Relaxed structures: Cu(111) on KTaO3(110) (cubic perovskite structure)

The metal film is strained to fit the substrate, and the learned potential PET-MAD placed it. DFT then relaxed the substrate's upper half and the film's two nearest planes, with the rest of the film rigid.

The substrate's slab alone (12 K, 36 O and 12 Ta atoms), relaxed in r2SCAN+rVV10:
60
Lattice="-5.6299 3.981 0 -5.6299 -11.9429 0 0 0 27.3846" pbc="T T F"
O -7.294 -9.952 5.5
O -7.294 -5.971 5.5
O -7.294 -1.99 5.5
O -1.664 -1.99 5.5
K -5.757 -7.962 6.348
K -5.757 -3.981 6.348
K -5.757 0 6.348
K -0.127 0 6.348
O -8.741 -7.962 6.815
O -8.741 -3.981 6.815
O -3.111 -3.981 6.815
O -3.111 0 6.815
Ta -8.39 -9.953 6.911
Ta -8.39 -5.972 6.911
Ta -8.39 -1.991 6.911
Ta -2.76 -1.991 6.911
O -10.114 -5.971 8.116
O -4.484 -5.971 8.116
O -4.484 -1.99 8.116
O -4.484 1.991 8.116
O -7.201 -9.952 8.311
O -7.201 -5.971 8.311
O -7.201 -1.99 8.311
O -1.571 -1.99 8.311
Ta -5.63 -9.952 9.638
K -8.445 -7.962 9.638
O -5.63 -7.962 9.638
Ta -5.63 -5.971 9.638
K -8.445 -3.981 9.638
O -5.63 -3.981 9.638
K -2.815 -3.981 9.638
Ta -5.63 -1.991 9.638
O -5.63 0 9.638
K -2.815 0 9.638
O 0 0 9.638
Ta -5.63 1.991 9.638
O -7.202 -9.952 10.967
O -7.206 -5.972 10.958
O -7.202 -1.992 10.967
O -1.575 -1.991 10.959
O -10.11 -5.971 11.157
O -4.484 -5.972 11.159
O -4.48 -1.991 11.157
O -4.483 1.99 11.159
Ta -8.382 -9.953 12.374
Ta -8.378 -5.972 12.372
Ta -8.382 -1.991 12.375
Ta -2.748 -1.991 12.372
O -8.737 -7.961 12.473
O -8.737 -3.983 12.473
O -3.106 -3.981 12.472
O -3.106 -0.002 12.473
K -5.748 -7.969 12.869
K -5.747 -3.976 12.868
K -5.748 -0.005 12.871
K -0.118 0.004 12.875
O -7.27 -9.953 13.767
O -7.251 -5.971 13.757
O -7.269 -1.991 13.767
O -1.623 -1.992 13.759

The substrate's slab alone (12 K, 36 O and 12 Ta atoms), relaxed in r2SCAN+rVV10:
60
Lattice="-5.6299 3.981 0 -5.6299 -11.9429 0 0 0 27.3846" pbc="T T F"
O -7.294 -9.952 5.5
O -7.294 -5.971 5.5
O -7.294 -1.99 5.5
O -1.664 -1.99 5.5
K -5.757 -7.962 6.348
K -5.757 -3.981 6.348
K -5.757 0 6.348
K -0.127 0 6.348
O -8.741 -7.962 6.815
O -8.741 -3.981 6.815
O -3.111 -3.981 6.815
O -3.111 0 6.815
Ta -8.39 -9.953 6.911
Ta -8.39 -5.972 6.911
Ta -8.39 -1.991 6.911
Ta -2.76 -1.991 6.911
O -10.114 -5.971 8.116
O -4.484 -5.971 8.116
O -4.484 -1.99 8.116
O -4.484 1.991 8.116
O -7.201 -9.952 8.311
O -7.201 -5.971 8.311
O -7.201 -1.99 8.311
O -1.571 -1.99 8.311
Ta -5.63 -9.952 9.638
K -8.445 -7.962 9.638
O -5.63 -7.962 9.638
Ta -5.63 -5.971 9.638
K -8.445 -3.981 9.638
O -5.63 -3.981 9.638
K -2.815 -3.981 9.638
Ta -5.63 -1.991 9.638
O -5.63 0 9.638
K -2.815 0 9.638
O 0 0 9.638
Ta -5.63 1.991 9.638
O -7.204 -9.952 10.961
O -7.204 -5.971 10.961
O -7.204 -1.99 10.961
O -1.574 -1.99 10.961
O -10.119 -5.971 11.164
O -4.489 -5.971 11.164
O -4.489 -1.991 11.164
O -4.489 1.99 11.164
Ta -8.391 -9.952 12.362
Ta -8.391 -5.971 12.362
Ta -8.391 -1.99 12.362
Ta -2.761 -1.99 12.362
O -8.741 -7.962 12.457
O -8.741 -3.981 12.457
O -3.111 -3.981 12.457
O -3.111 0 12.457
K -5.758 -7.961 12.93
K -5.758 -3.981 12.93
K -5.758 0.001 12.93
K -0.128 0.001 12.93
O -7.299 -9.952 13.775
O -7.299 -5.971 13.775
O -7.299 -1.99 13.775
O -1.669 -1.99 13.775

The strained film alone (64 Cu atoms), relaxed in r2SCAN+rVV10:
64
Lattice="-5.6299 3.981 0 -5.6299 -11.9429 0 0 0 27.3846" pbc="T T F"
Cu -5.742 -11.571 16.057
Cu -6.446 -9.083 16.057
Cu -8.909 -8.336 16.057
Cu -4.687 -7.341 16.057
Cu -7.15 -6.595 16.057
Cu -9.613 -5.848 16.057
Cu -2.927 -5.599 16.057
Cu -5.39 -4.853 16.057
Cu -7.853 -4.107 16.057
Cu -3.631 -3.111 16.057
Cu -6.094 -2.365 16.057
Cu -1.872 -1.37 16.057
Cu -4.335 -0.623 16.057
Cu -6.798 0.123 16.057
Cu -2.575 1.118 16.057
Cu -5.039 1.865 16.057
Cu -6.759 -10.523 18.079
Cu -5 -8.781 18.079
Cu -7.463 -8.035 18.079
Cu -9.926 -7.288 18.079
Cu -5.704 -6.293 18.079
Cu -8.167 -5.547 18.079
Cu -3.944 -4.552 18.079
Cu -6.407 -3.805 18.079
Cu -8.87 -3.059 18.079
Cu -2.185 -2.81 18.079
Cu -4.648 -2.063 18.079
Cu -7.111 -1.317 18.079
Cu -2.889 -0.322 18.079
Cu -5.352 0.425 18.079
Cu -3.592 2.166 18.079
Cu -6.056 2.913 18.079
Cu -5.312 -10.221 20.113
Cu -7.775 -9.474 20.113
Cu -6.016 -7.732 20.113
Cu -8.479 -6.986 20.113
Cu -4.257 -5.991 20.113
Cu -6.72 -5.244 20.113
Cu -9.183 -4.498 20.113
Cu -2.497 -4.249 20.113
Cu -4.96 -3.503 20.113
Cu -7.424 -2.756 20.113
Cu -3.201 -1.761 20.113
Cu -5.664 -1.015 20.113
Cu -1.442 -0.019 20.113
Cu -3.905 0.727 20.113
Cu -6.368 1.474 20.113
Cu -4.609 3.215 20.113
Cu -5.664 -11.63 22.169
Cu -6.368 -9.142 22.169
Cu -8.831 -8.396 22.169
Cu -4.609 -7.401 22.169
Cu -7.072 -6.654 22.169
Cu -9.535 -5.908 22.169
Cu -2.849 -5.659 22.169
Cu -5.312 -4.913 22.169
Cu -7.775 -4.166 22.169
Cu -3.553 -3.171 22.169
Cu -6.016 -2.425 22.169
Cu -1.794 -1.429 22.169
Cu -4.257 -0.683 22.169
Cu -6.72 0.064 22.169
Cu -2.497 1.059 22.169
Cu -4.96 1.805 22.169
